Relaxed crystal structures

Er5Rh2Te2 (Cmce), relaxed in r2SCAN+rVV10:
{"group": "Cmce", "cell": {"a": 15.454, "b": 7.625, "c": 7.615}, "sites": [["Er", "4a", 0, 0, 0], ["Er", "16g", 0.1169, 0.1588, 0.3419], ["Rh", "8f", 0, 0.1401, 0.6384], ["Te", "8d", 0.2099, 0, 0]]}

Er2RhSi3 (P63/mmc), relaxed in r2SCAN+rVV10:
{"group": "P6_3/mmc", "cell": {"a": 8.086, "c": 7.764}, "sites": [["Er", "2b", 0, 0, 0.25], ["Er", "6h", 0.4915, 0.983, 0.25], ["Rh", "4f", "1/3", "2/3", 0.9668], ["Si", "12k", 0.167, 0.334, -0.0004]]}

Er2RhAs2 (P63/mmc), relaxed in r2SCAN+rVV10:
{"group": "P6_3/mmc", "cell": {"a": 4.283, "c": 12.78}, "sites": [["Er", "4f", "1/3", "2/3", 0.1172], ["Rh", "2b", 0, 0, 0.25], ["As", "2a", 0, 0, 0], ["As", "2d", "1/3", "2/3", 0.75]]}

Er2NiRhSb2 (P-4m2), relaxed in r2SCAN+rVV10:
{"group": "P-4m2", "cell": {"a": 4.494, "c": 6.366}, "sites": [["Ni", "1a", 0, 0, 0], ["Rh", "1c", 0.5, 0.5, 0.5], ["Sb", "2g", 0, 0.5, 0.2443], ["Er", "2g", 0, 0.5, 0.7544]]}

Er2RhSi3 (Fddd), relaxed in r2SCAN+rVV10:
{"group": "Fddd", "origin": 2, "cell": {"a": 8.069, "b": 13.981, "c": 15.807}, "sites": [["Er", "16g", 0.125, 0.125, 0.2503], ["Er", "16g", 0.125, 0.125, 0.7502], ["Rh", "16f", 0.125, 0.4582, 0.125], ["Si", "16f", 0.125, 0.2921, 0.125], ["Si", "32h", 0.3757, 0.2084, 0.1244]]}

Er3NiRhSi4 (P-6), relaxed in r2SCAN+rVV10:
{"group": "P-6", "cell": {"a": 6.94, "c": 3.908}, "sites": [["Er", "3k", 0.3294, 0.3275, 0.5], ["Ni", "1e", "2/3", "1/3", 0], ["Rh", "1a", 0, 0, 0], ["Si", "1c", "1/3", "2/3", 0], ["Si", "3j", 0.3459, 0.0113, 0]]}

Er2NiRhAs2 (P-6m2), relaxed in r2SCAN+rVV10:
{"group": "P-6m2", "cell": {"a": 4.091, "c": 15.014}, "sites": [["Er", "1a", 0, 0, 0], ["Er", "1b", 0, 0, 0.5], ["Er", "2g", 0, 0, 0.2528], ["Rh", "2h", "1/3", "2/3", 0.1088], ["As", "2i", "2/3", "1/3", 0.1379], ["Ni", "2i", "2/3", "1/3", 0.3813], ["As", "2h", "1/3", "2/3", 0.3735]]}

Er2RhSi3 (C2221), relaxed in r2SCAN+rVV10:
{"group": "C222_1", "cell": {"a": 5.685, "b": 14.007, "c": 5.619}, "sites": [["Er", "4a", 0.2512, 0, 0], ["Er", "4b", 0, 0.2523, 0.25], ["Rh", "4b", 0, 0.6686, 0.25], ["Si", "4b", 0, 0.8332, 0.25], ["Si", "8c", 0.2444, 0.0837, 0.4902]]}

Er2RhSi2B (Fddd), relaxed in r2SCAN+rVV10:
{"group": "Fddd", "origin": 2, "cell": {"a": 7.703, "b": 13.515, "c": 15.631}, "sites": [["Er", "16g", 0.125, 0.125, 0.2555], ["Er", "16g", 0.125, 0.125, 0.7501], ["Rh", "16f", 0.125, 0.4526, 0.125], ["B", "16f", 0.125, 0.2881, 0.125], ["Si", "32h", 0.3568, 0.2124, 0.1266]]}

Er2RhSi3 (Fddd), relaxed in r2SCAN:
{"group": "Fddd", "origin": 2, "cell": {"a": 8.078, "b": 13.999, "c": 15.89}, "sites": [["Er", "16g", 0.125, 0.125, 0.2501], ["Er", "16g", 0.125, 0.125, 0.7502], ["Rh", "16f", 0.125, 0.4582, 0.125], ["Si", "16f", 0.125, 0.2921, 0.125], ["Si", "32h", 0.3757, 0.2084, 0.1244]]}

Er2RhSi3 (P63/mmc), relaxed in r2SCAN:
{"group": "P6_3/mmc", "cell": {"a": 8.097, "c": 7.805}, "sites": [["Er", "2b", 0, 0, 0.25], ["Er", "6h", 0.4919, 0.9838, 0.25], ["Rh", "4f", "1/3", "2/3", 0.9681], ["Si", "12k", 0.167, 0.334, 0]]}

Er2RhSi3 (Fmmm), relaxed in r2SCAN+rVV10:
{"group": "Fmmm", "cell": {"a": 8.083, "b": 13.994, "c": 15.67}, "sites": [["Er", "4a", 0, 0, 0], ["Er", "4b", 0, 0, 0.5], ["Er", "8e", 0.25, 0.25, 0], ["Er", "8i", 0, 0, 0.2513], ["Er", "8f", 0.25, 0.25, 0.25], ["Rh", "16m", 0, 0.3333, 0.1195], ["Si", "16m", 0, 0.1665, 0.1252], ["Si", "32p", 0.2497, 0.0835, 0.1265]]}

Er2RhSi3 (Fmmm), relaxed in r2SCAN+rVV10:
{"group": "Fmmm", "cell": {"a": 7.905, "b": 8.076, "c": 13.966}, "sites": [["Er", "8f", 0.25, 0.25, 0.25], ["Er", "8g", 0.2493, 0, 0], ["Rh", "8i", 0, 0, 0.1663], ["Si", "8i", 0, 0, 0.333], ["Si", "16m", 0, 0.2496, 0.0837]]}
